Relaxed structures from a DFT study of Cu on Si's site in SiC (F-43m)

They can include metastable forms and reference structures, such as a clean host or a free molecule. Learned potentials proposed many of the starting structures, and made any amorphous part.

A periodic cell (C128CuSi127, charge +1), relaxed in r2SCAN:
256
Lattice="-8.7134 8.7134 8.7134 8.7134 -8.7134 8.7134 8.7134 8.7134 -8.7134" pbc="T T T"
C 7.625 7.624 -7.623
Si 8.713 6.535 -6.533
Si 6.534 8.713 -6.535
C 7.623 5.446 -5.446
Si 8.71 4.359 -4.356
Si 13.066 4.356 -4.353
Si 6.534 6.535 -4.359
C 3.268 3.267 -3.267
C 7.622 3.27 -3.266
C 11.977 3.267 -3.264
C 5.443 5.446 -3.271
C 9.803 5.446 -3.269
C 7.624 7.625 -3.27
C 5.444 9.802 -3.27
Si 4.357 2.178 -2.176
Si 8.708 2.181 -2.174
Si 13.062 2.183 -2.167
Si 6.528 4.357 -2.181
Si 10.889 4.359 -2.176
Si 4.349 6.531 -2.189
Si 8.715 6.539 -2.184
Si 6.534 8.714 -2.188
Si 4.354 10.888 -2.184
Si 2.18 13.068 -2.176
C 3.272 1.09 -1.083
C 7.621 1.091 -1.086
C 11.975 1.091 -1.083
C 1.089 3.267 -1.087
C 5.445 3.271 -1.088
C 9.8 3.271 -1.087
C 14.157 3.268 -1.085
C 3.264 5.446 -1.092
C 7.627 5.448 -1.093
C 5.438 7.624 -1.102
C 3.251 9.803 -1.105
C 5.442 11.979 -1.093
C 3.269 14.156 -1.087
Si 0.002 -0.001 0.004
Si 4.36 -0.001 0.004
Si 8.709 0.002 0.004
Si 13.067 0.001 0.004
Si 2.179 2.178 0.002
Si 6.534 2.181 0.002
Si 10.887 2.181 0.005
Si 4.353 4.358 -0.003
Si 8.711 4.36 0.002
Si 2.166 6.531 -0.007
Si 6.516 6.541 -0.012
Si 4.331 8.694 -0.024
Si 2.172 10.888 -0.002
Si 0 13.068 0.003
C 7.701 7.586 1.013
C 5.368 9.841 1.012
C 3.27 -1.091 1.092
C 7.622 -1.091 1.091
C 11.978 -1.089 1.09
C 1.091 1.09 1.09
C 5.447 1.091 1.091
C 9.799 1.091 1.092
C 14.157 1.089 1.09
C -1.09 3.267 1.09
C 3.268 3.271 1.089
C 7.622 3.274 1.091
C 11.979 3.27 1.091
C 1.085 5.446 1.088
C 9.807 5.448 1.086
C 5.444 5.455 1.088
C 3.253 7.624 1.083
C 1.085 9.802 1.089
C -1.09 11.981 1.09
C 3.262 11.979 1.086
C 1.09 14.157 1.091
Si 4.358 -2.181 2.179
Si 13.069 -2.178 2.177
Si 2.181 0 2.179
Si 6.534 0 2.179
Si 10.888 0 2.179
Si 0 2.179 2.177
Si 4.358 2.181 2.178
Si 8.711 2.181 2.179
Si 13.069 2.178 2.18
Si -2.179 4.357 2.179
Si 2.174 4.357 2.172
Si 6.534 4.363 2.179
Si 10.895 4.356 2.185
Si -0.004 6.535 2.178
Si 4.344 6.541 2.16
Si 8.725 6.541 2.197
Si -2.179 8.714 2.179
Si 2.168 8.714 2.179
Cu 6.534 8.714 2.178
Si -0.004 10.892 2.179
Si 4.343 10.886 2.197
Si -2.179 13.07 2.179
Si 2.174 13.071 2.185
C 1.091 -1.089 3.267
C 5.447 -1.091 3.266
C 9.799 -1.091 3.266
C 14.157 -1.089 3.267
C -1.089 1.09 3.267
C 3.27 1.091 3.266
C 7.622 1.091 3.266
C 11.978 1.09 3.267
C -3.268 3.267 3.267
C 1.09 3.27 3.267
C 5.447 3.274 3.266
C 9.801 3.271 3.268
C -1.09 5.446 3.267
C 3.262 5.448 3.271
C 7.625 5.455 3.269
C -3.268 7.624 3.269
C 1.085 7.625 3.269
C 5.368 7.587 3.345
C -1.091 9.803 3.269
C 3.253 9.803 3.275
C -3.268 11.981 3.267
C 1.085 11.981 3.27
C 5.444 11.972 3.269
C 3.268 14.156 3.268
Si 2.179 -2.178 4.356
Si 6.534 -2.181 4.355
Si 10.887 -2.181 4.352
Si 0.002 0.001 4.354
Si 4.36 0.002 4.353
Si 8.709 -0.001 4.353
Si 13.067 -0.001 4.354
Si -2.178 2.178 4.354
Si 2.182 2.181 4.352
Si 6.535 2.181 4.355
Si 10.889 2.178 4.356
Si -4.355 4.355 4.358
Si 0 4.359 4.354
Si 4.358 4.36 4.355
Si 8.716 4.358 4.36
Si -2.177 6.535 4.358
Si 2.172 6.539 4.359
Si 6.553 6.541 4.369
Si -4.354 8.713 4.36
Si -0.004 8.714 4.36
Si 4.331 8.733 4.381
Si -2.181 10.892 4.358
Si 2.166 10.896 4.364
Si 6.515 10.886 4.369
C 5.445 -3.271 5.445
C 9.8 -3.271 5.444
C 3.272 -1.09 5.441
C 7.621 -1.091 5.443
C 11.975 -1.091 5.44
C 1.093 1.091 5.44
C 5.447 1.091 5.443
C 9.796 1.09 5.441
C -1.088 3.268 5.443
C 3.269 3.271 5.444
C 7.624 3.271 5.445
C 11.979 3.267 5.445
C -3.267 5.444 5.448
C 1.087 5.446 5.447
C 9.805 5.446 5.449
C -1.091 7.624 5.449
C -3.267 9.803 5.449
C 7.627 -5.448 5.451
C 5.442 5.448 5.451
C -5.441 7.622 5.451
C 3.251 7.624 5.462
C 7.63 7.624 5.46
C 1.083 9.805 5.451
C 5.438 9.803 5.46
Si 8.715 -6.539 6.541
Si 6.528 -4.356 6.539
Si 10.889 -4.359 6.533
Si 4.357 -2.178 6.534
Si 8.708 -2.181 6.531
Si 2.189 0.006 6.524
Si 6.534 0 6.532
Si 10.879 -0.006 6.524
Si 0.007 2.183 6.524
Si 4.361 2.181 6.531
Si 8.711 2.178 6.534
Si -2.173 4.357 6.532
Si 2.18 4.359 6.533
Si 6.541 4.356 6.539
Si -4.353 6.533 6.54
Si -0.002 6.536 6.537
Si 4.354 6.539 6.541
Si 8.72 6.531 6.547
Si -6.524 8.707 6.547
Si -2.179 8.713 6.538
Si 2.166 8.72 6.547
Si 6.534 8.713 6.545
C 7.624 -7.625 7.628
C 3.268 -3.267 7.624
C 7.622 -3.27 7.623
C 1.104 -1.089 7.609
C 5.446 -1.089 7.622
C 9.796 -1.091 7.62
C -1.083 1.089 7.611
C 3.273 1.091 7.62
C 7.623 1.09 7.622
C 1.091 3.267 7.622
C 5.446 3.27 7.623
C 9.8 3.267 7.624
C -1.089 5.443 7.626
C 3.266 5.446 7.626
C 7.625 5.446 7.628
C -7.62 7.622 7.63
C -3.266 7.622 7.628
C 1.083 7.624 7.63
C 5.444 7.625 7.628
Si 6.534 -6.535 8.717
Si 4.355 -4.355 8.717
Si 8.71 -4.359 8.713
Si 2.183 -2.175 8.712
Si 6.533 -2.178 8.713
Si 0.024 0.019 8.689
Si 4.36 0.001 8.711
Si 8.709 -0.001 8.711
Si -2.161 2.173 8.701
Si 2.189 2.183 8.706
Si 6.536 2.179 8.713
Si -4.355 4.354 8.716
Si 0.002 4.356 8.711
Si 4.359 4.359 8.713
Si -6.532 6.533 8.719
Si -2.178 6.533 8.716
Si 2.176 6.536 8.715
Si 6.535 6.535 8.717
C 5.446 -3.267 9.803
C 3.27 -1.088 9.802
C 7.623 -1.089 9.802
C 1.102 1.089 9.796
C 5.446 1.09 9.802
C -1.089 3.258 9.802
C 3.27 3.268 9.801
C -3.267 5.439 9.804
C 1.087 5.443 9.802
C 5.446 5.446 9.803
Si 4.359 -2.178 10.893
Si 2.187 0 10.892
Si 0.012 2.173 10.873
Si 4.359 2.179 10.891
Si -2.179 4.351 10.892
Si 2.181 4.357 10.886
Si -0.003 6.533 10.891
C 3.27 -3.268 11.983
C 1.102 -1.089 11.988
C 3.27 1.089 11.982
C 1.093 3.265 11.984
C -1.092 5.439 11.98
C 3.265 5.444 11.98
C -1.013 1.127 12.058
Si 2.189 -2.183 13.078
Si 0.024 -0.02 13.095
Si 2.183 2.175 13.073
Si -0.003 4.354 13.068
Si 4.355 4.355 13.068
C 1.104 1.09 14.175

A periodic cell (C128CuSi127, charge +1), relaxed in HSE06:
256
Lattice="-8.6976 8.6976 8.6976 8.6976 -8.6976 8.6976 8.6976 8.6976 -8.6976" pbc="T T T"
C 7.611 7.61 -7.609
Si 8.698 6.523 -6.521
Si 6.523 8.698 -6.523
C 7.609 5.437 -5.436
Si 6.522 6.523 -4.352
Si 13.042 4.348 -4.345
Si 8.694 4.351 -4.348
C 3.262 3.261 -3.261
C 7.608 3.264 -3.26
C 11.955 3.262 -3.258
C 5.433 5.435 -3.266
C 9.784 5.437 -3.262
C 7.611 7.611 -3.265
C 5.435 9.784 -3.265
C 3.261 11.958 -3.262
Si 4.35 2.174 -2.173
Si 8.692 2.178 -2.169
Si 13.037 2.18 -2.161
Si 6.517 4.348 -2.178
Si 10.868 4.352 -2.171
Si 4.34 6.517 -2.188
Si 8.699 6.527 -2.181
Si 6.523 8.698 -2.185
Si 4.346 10.868 -2.181
Si 2.177 13.043 -2.171
C 3.267 1.088 -1.081
C 7.607 1.089 -1.083
C 11.953 1.09 -1.08
C 1.087 3.261 -1.086
C 5.435 3.265 -1.086
C 9.781 3.266 -1.084
C 14.131 3.262 -1.083
C 3.257 5.436 -1.091
C 7.612 5.44 -1.091
C 5.427 7.609 -1.102
C 3.244 9.785 -1.103
C 1.085 11.958 -1.087
C 5.433 11.956 -1.091
C 3.264 14.129 -1.084
Si 0.002 -0.001 0.004
Si 4.353 -0.002 0.005
Si 8.692 0.001 0.005
Si 13.043 0.001 0.004
Si 2.175 2.174 0.002
Si 6.522 2.177 0.002
Si 10.867 2.178 0.006
Si 15.219 2.174 0.004
Si 4.344 4.349 -0.004
Si 8.695 4.352 0.002
Si 2.16 6.517 -0.008
Si 6.5 6.526 -0.017
Si 4.317 8.673 -0.031
Si 2.167 10.868 -0.002
Si 0 13.044 0.004
Si 4.35 13.043 0.002
C 7.695 7.569 1.002
C 5.35 9.826 1.002
C 3.265 -1.09 1.09
C 7.608 -1.09 1.089
C 11.956 -1.087 1.088
C 1.089 1.087 1.088
C 5.437 1.089 1.089
C 9.78 1.089 1.09
C 14.132 1.087 1.088
C -1.088 3.261 1.088
C 3.262 3.265 1.087
C 7.608 3.269 1.089
C 11.957 3.264 1.089
C 1.082 5.435 1.085
C 5.434 5.446 1.086
C 9.788 5.44 1.085
C 3.246 7.609 1.079
C 1.083 9.784 1.087
C -1.088 11.959 1.088
C 3.257 11.956 1.085
C 1.088 14.131 1.089
Si 4.35 -2.177 2.176
Si 13.045 -2.174 2.173
Si 2.177 0 2.175
Si 6.523 0 2.175
Si 10.868 0 2.175
Si 0 2.174 2.173
Si 4.35 2.177 2.174
Si 8.695 2.177 2.176
Si 13.045 2.174 2.176
Si -2.175 4.349 2.175
Si 2.17 4.348 2.169
Si 10.875 4.348 2.181
Si 6.523 4.355 2.175
Si -0.004 6.523 2.174
Si 4.331 6.526 2.153
Si 8.715 6.526 2.197
Si -2.175 8.698 2.175
Si 2.163 8.698 2.175
Cu 6.522 8.696 2.174
Si -0.004 10.872 2.176
Si 4.331 10.869 2.197
Si -2.175 13.046 2.175
Si 2.17 13.047 2.181
C 1.089 -1.087 3.261
C 5.437 -1.09 3.26
C 9.78 -1.09 3.259
C 14.132 -1.087 3.261
C -1.087 1.087 3.261
C 3.265 1.089 3.259
C 7.608 1.089 3.26
C 11.956 1.087 3.261
C -3.262 3.261 3.262
C 1.088 3.264 3.26
C 5.437 3.269 3.26
C 9.783 3.265 3.262
C -1.088 5.437 3.261
C 3.257 5.44 3.264
C 7.611 5.446 3.263
C -3.261 7.61 3.263
C 1.083 7.611 3.263
C 5.35 7.57 3.347
C -1.089 9.785 3.263
C 3.246 9.786 3.27
C 5.434 11.949 3.263
C -3.262 11.959 3.261
C 1.082 11.96 3.264
C 3.262 14.13 3.262
Si 2.175 -2.174 4.348
Si 6.521 -2.177 4.347
Si 10.867 -2.178 4.344
Si 0.002 0.001 4.345
Si 4.353 0.001 4.345
Si 8.692 -0.002 4.345
Si 13.043 -0.001 4.345
Si -2.174 2.174 4.346
Si 2.178 2.178 4.344
Si 6.524 2.177 4.347
Si 10.87 2.174 4.348
Si -4.346 4.346 4.35
Si 0 4.351 4.346
Si 4.35 4.352 4.347
Si -2.174 6.523 4.35
Si -2.177 10.872 4.35
Si 8.701 4.349 4.353
Si 2.167 6.527 4.351
Si 6.545 6.526 4.367
Si -4.345 8.697 4.352
Si -0.005 8.699 4.352
Si 4.317 8.722 4.38
Si 2.16 10.878 4.358
Si 6.501 10.869 4.367
C 7.612 -5.44 5.44
C 5.435 -3.265 5.435
C 9.781 -3.266 5.433
C 3.267 -1.088 5.43
C 7.607 -1.09 5.433
C 11.953 -1.09 5.43
C 1.092 1.09 5.43
C 5.438 1.089 5.433
C 9.778 1.087 5.43
C -1.086 3.262 5.432
C 3.264 3.266 5.433
C 7.61 3.265 5.435
C -3.261 5.434 5.438
C 1.086 5.437 5.436
C 5.433 5.44 5.44
C 9.788 5.436 5.44
C -5.43 7.608 5.442
C -1.089 7.61 5.439
C -3.261 9.785 5.439
C 1.08 9.787 5.442
C 3.245 7.611 5.453
C 7.618 7.609 5.451
C 5.427 9.786 5.451
Si 8.699 -6.527 6.53
Si 10.868 -4.352 6.521
Si 6.517 -4.348 6.527
Si 4.35 -2.174 6.522
Si 8.692 -2.178 6.519
Si 2.187 0.006 6.51
Si 6.523 0 6.52
Si 10.858 -0.006 6.51
Si 0.008 2.18 6.51
Si 4.353 2.178 6.519
Si 8.696 2.174 6.522
Si -2.169 4.349 6.52
Si 6.528 4.348 6.527
Si 2.177 4.352 6.521
Si -4.344 6.52 6.528
Si -0.002 6.524 6.525
Si 4.346 6.527 6.53
Si 8.706 6.517 6.537
Si -6.511 8.691 6.537
Si -2.175 8.698 6.527
Si 2.161 8.704 6.536
Si 6.523 8.698 6.534
C 7.611 -7.611 7.614
C 3.262 -3.261 7.61
C 7.608 -3.264 7.609
C 1.103 -1.087 7.594
C 5.436 -1.087 7.608
C 9.778 -1.09 7.605
C -1.08 1.088 7.596
C 3.268 1.09 7.605
C 7.609 1.087 7.608
C 1.09 3.262 7.607
C 5.437 3.264 7.609
C -1.087 5.433 7.612
C 3.261 5.437 7.612
C 7.612 5.435 7.615
C -7.605 7.608 7.617
C -3.26 7.608 7.614
C 1.081 7.61 7.617
C 5.435 7.611 7.614
Si 8.694 -4.351 8.697
Si 4.348 -4.346 8.701
Si 2.18 -2.17 8.696
Si 6.521 -2.174 8.697
Si 0.031 0.025 8.667
Si 4.352 0.001 8.695
Si 8.693 -0.001 8.695
Si -2.153 2.172 8.68
Si 2.187 2.18 8.689
Si 6.524 2.174 8.697
Si 0.003 4.348 8.694
Si 4.351 4.351 8.697
Si -6.519 6.52 8.703
Si -2.174 6.521 8.7
Si 2.172 6.524 8.699
Si 6.524 6.523 8.701
C 5.436 -3.261 9.786
C 3.264 -1.086 9.784
C 7.609 -1.087 9.784
C 1.102 1.088 9.777
C 5.436 1.087 9.784
C -1.086 3.251 9.784
C 3.265 3.262 9.783
C -3.26 5.429 9.787
C 1.085 5.433 9.784
C 5.436 5.437 9.785
Si 4.352 -2.174 10.873
Si 2.185 0 10.872
Si 0.017 2.172 10.85
Si 4.352 2.174 10.871
Si -2.175 4.342 10.872
Si 2.178 4.349 10.866
Si -0.003 6.521 10.871
C 3.265 -3.262 11.962
C 1.102 -1.088 11.968
C -1.002 1.128 12.046
C 3.264 1.086 11.96
C 1.09 3.258 11.962
C -1.09 5.429 11.958
C 3.259 5.434 11.958
Si 2.18 2.17 13.049
Si -0.003 4.345 13.045
Si 4.348 4.346 13.043
Si 2.187 -2.18 13.055
Si 0.031 -0.024 13.078
C 1.103 1.087 14.15

A periodic cell (C128CuSi127, charge +1, net moment 2 μB), relaxed in HSE06:
256
Lattice="-8.6976 8.6976 8.6976 8.6976 -8.6976 8.6976 8.6976 8.6976 -8.6976" pbc="T T T"
C 7.61 7.61 -7.61
Si 8.697 6.524 -6.522
Si 6.522 8.698 -6.523
C 7.61 5.437 -5.435
C 5.436 7.611 -5.436
C 7.609 9.784 -5.436
Si 6.522 6.523 -4.351
Si 8.695 4.351 -4.348
C 3.262 3.262 -3.261
C 7.61 3.264 -3.259
C 11.958 3.263 -3.26
C 5.434 5.436 -3.263
C 9.782 5.438 -3.258
C 7.609 7.612 -3.261
C 5.435 9.785 -3.262
C 3.261 11.959 -3.263
Si 8.695 2.175 -2.172
Si 13.042 2.178 -2.169
Si 6.513 4.346 -2.177
Si 10.869 4.352 -2.171
Si 4.34 6.518 -2.184
Si 8.693 6.528 -2.176
Si 6.521 8.699 -2.18
Si 4.347 10.873 -2.178
Si 2.176 13.044 -2.172
C 3.264 1.087 -1.084
C 7.61 1.088 -1.086
C 11.958 1.089 -1.086
C 1.086 3.261 -1.087
C 5.434 3.26 -1.087
C 9.782 3.264 -1.085
C 3.259 5.434 -1.089
C 7.611 5.438 -1.084
C 5.428 7.609 -1.096
C 9.782 7.61 -1.085
C 3.25 9.786 -1.099
C 1.086 11.959 -1.087
Si 0 -0.001 0.001
Si 4.35 -0.001 0.002
Si 8.697 0.001 0.001
Si 13.046 0.001 0.001
Si 2.172 2.171 0
Si 6.522 2.172 0
Si 10.87 2.175 0.003
Si 4.34 4.339 -0.005
Si 8.693 4.347 0.005
Si 2.166 6.518 -0.005
Si 6.481 6.513 -0.009
Si 4.327 8.682 -0.019
Si 2.17 10.87 -0.002
Si 0 13.045 0.003
C 7.67 7.551 1.028
C 5.372 9.848 0.993
C 3.262 -1.088 1.089
C 7.61 -1.087 1.087
C 11.96 -1.086 1.087
C 1.086 1.086 1.087
C 5.436 1.087 1.088
C 9.784 1.088 1.088
C 14.132 1.088 1.087
C 3.258 3.258 1.087
C 7.609 3.262 1.089
C 11.957 3.264 1.087
C 1.084 5.434 1.086
C 5.428 5.427 1.086
C 9.783 5.438 1.087
C -1.088 7.61 1.087
C 3.255 7.607 1.084
C 1.087 9.784 1.088
C -1.087 11.959 1.089
C 3.259 11.961 1.083
C 1.087 14.133 1.088
Si 4.348 -2.173 2.175
Si 8.698 -2.173 2.174
Si 13.048 -2.172 2.173
Si 2.174 0 2.174
Si 6.522 0 2.175
Si 10.872 0 2.174
Si -0.003 2.172 2.173
Si 4.348 2.172 2.174
Si 8.697 2.172 2.176
Si 13.046 2.174 2.176
Si -2.175 4.349 2.174
Si 2.166 4.341 2.17
Si 6.521 4.343 2.176
Si 10.875 4.345 2.184
Si -0.002 6.523 2.174
Si 4.327 6.504 2.159
Si 8.708 6.513 2.217
Si -2.175 8.698 2.175
Si 2.169 8.696 2.173
Cu 6.501 8.719 2.196
Si -0.002 10.872 2.175
Si 4.339 10.881 2.191
Si -2.175 13.047 2.174
Si 2.171 13.05 2.179
C 3.26 -3.261 3.263
C 7.609 -3.262 3.261
C 11.962 -3.258 3.261
C 1.086 -1.087 3.262
C 5.435 -1.088 3.263
C 9.783 -1.087 3.261
C 3.261 1.087 3.262
C 7.609 1.087 3.261
C 11.959 1.087 3.261
C -3.262 3.262 3.261
C 1.083 3.258 3.261
C 5.435 3.261 3.262
C 9.785 3.26 3.263
C -1.088 5.437 3.261
C 3.25 5.424 3.263
C 7.611 5.427 3.269
C 5.372 7.516 3.325
C -3.262 7.611 3.261
C 1.087 7.611 3.261
C -1.087 9.786 3.263
C 3.259 9.785 3.262
C -3.262 11.959 3.262
C 1.086 11.96 3.263
Si 8.699 -4.345 4.347
Si 2.172 -2.172 4.35
Si 6.522 -2.173 4.349
Si 10.87 -2.175 4.346
Si -0.001 0.001 4.347
Si 4.348 0.002 4.349
Si 8.695 -0.001 4.347
Si 13.045 0 4.347
Si -2.175 2.175 4.347
Si 2.175 2.175 4.346
Si 6.523 2.172 4.35
Si 10.872 2.172 4.35
Si -4.347 4.348 4.35
Si 4.347 4.345 4.35
Si 0 4.35 4.346
Si -2.174 6.525 4.347
Si 2.17 6.521 4.347
Si -4.347 8.697 4.35
Si -0.002 8.698 4.349
Si -2.177 10.872 4.349
Si 4.345 -4.344 4.352
Si 8.702 4.339 4.358
Si 6.538 6.504 4.37
Si 4.339 8.714 4.358
Si 2.168 10.876 4.353
Si 6.506 10.88 4.357
C 7.615 -5.435 5.437
C 5.434 -3.261 5.437
C 9.784 -3.261 5.436
C 3.259 -1.087 5.438
C 7.609 -1.088 5.435
C 11.956 -1.088 5.433
C 1.087 1.089 5.434
C 5.436 1.087 5.436
C 9.781 1.087 5.433
C -1.087 3.264 5.433
C 3.261 3.26 5.436
C 7.61 3.258 5.439
C -3.262 5.439 5.433
C 1.086 5.436 5.436
C 5.434 5.424 5.447
C 9.786 5.434 5.439
C -5.433 7.61 5.439
C -1.087 7.612 5.435
C 3.259 7.606 5.438
C 7.614 7.607 5.442
C -3.262 9.785 5.436
C 1.086 9.786 5.437
C 5.435 9.785 5.437
Si 8.699 -6.526 6.527
Si 10.869 -4.351 6.521
Si 6.518 -4.346 6.526
Si 4.348 -2.172 6.525
Si 8.695 -2.175 6.521
Si 2.177 0.009 6.52
Si 6.523 0 6.523
Si 10.863 -0.004 6.515
Si 0.005 2.183 6.514
Si 4.351 2.175 6.522
Si 8.697 2.171 6.525
Si 6.527 4.341 6.532
Si -2.171 4.357 6.516
Si 2.176 4.351 6.521
Si -4.346 6.523 6.525
Si 0 6.526 6.522
Si 4.35 6.521 6.527
Si 8.702 6.518 6.531
Si -6.516 8.693 6.532
Si -2.175 8.697 6.524
Si 2.171 8.702 6.526
Si 6.524 8.696 6.528
Si -4.35 10.869 6.523
C 7.609 -7.611 7.61
C 5.434 -5.435 7.611
C 3.258 -3.26 7.613
C 7.609 -3.263 7.61
C 5.435 -1.087 7.611
C 9.781 -1.089 7.609
C -1.087 1.095 7.602
C 3.263 1.089 7.61
C 7.61 1.086 7.611
C -3.264 3.273 7.599
C 1.089 3.264 7.609
C 5.436 3.259 7.614
C -5.436 5.436 7.611
C -1.086 5.439 7.609
C 3.262 5.436 7.611
C 7.611 5.434 7.613
C -7.609 7.609 7.613
C -3.261 7.61 7.612
C 1.087 7.611 7.61
C 5.436 7.611 7.61
Si 6.522 -6.523 8.699
Si 8.695 -4.351 8.697
Si 4.348 -4.347 8.7
Si 2.176 -2.17 8.702
Si 6.522 -2.174 8.698
Si 0.01 0.042 8.688
Si 4.351 0.001 8.698
Si 8.696 -0.001 8.697
Si -2.159 2.196 8.678
Si 2.184 2.183 8.693
Si 6.524 2.172 8.7
Si -4.347 4.352 8.696
Si 0.005 4.357 8.693
Si 4.352 4.35 8.698
Si -6.522 6.523 8.7
Si -2.174 6.524 8.697
Si 2.176 6.526 8.697
Si 6.524 6.523 8.699
C 7.609 -5.437 9.785
C 5.435 -3.261 9.785
C 3.261 -1.086 9.786
C 1.096 1.095 9.784
C 5.436 1.087 9.786
C -1.084 3.267 9.781
C 3.265 3.264 9.785
C -3.262 5.436 9.785
C 1.089 5.439 9.784
C 5.437 5.437 9.785
Si 4.351 -2.174 10.873
Si 2.18 0.001 10.874
Si 0.019 2.196 10.856
Si 4.35 2.175 10.872
Si -2.173 4.353 10.871
Si 2.182 4.357 10.868
C 3.263 -3.262 11.961
C 1.096 -1.089 11.967
C -0.993 1.149 12.021
C 3.262 1.088 11.96
C -3.262 3.263 11.959
C 1.098 3.273 11.961
Si 2.178 2.175 13.047
Si 4.348 4.348 13.044
Si 2.184 -2.18 13.055
Si 0.019 -0.016 13.068
C 1.098 1.088 14.145
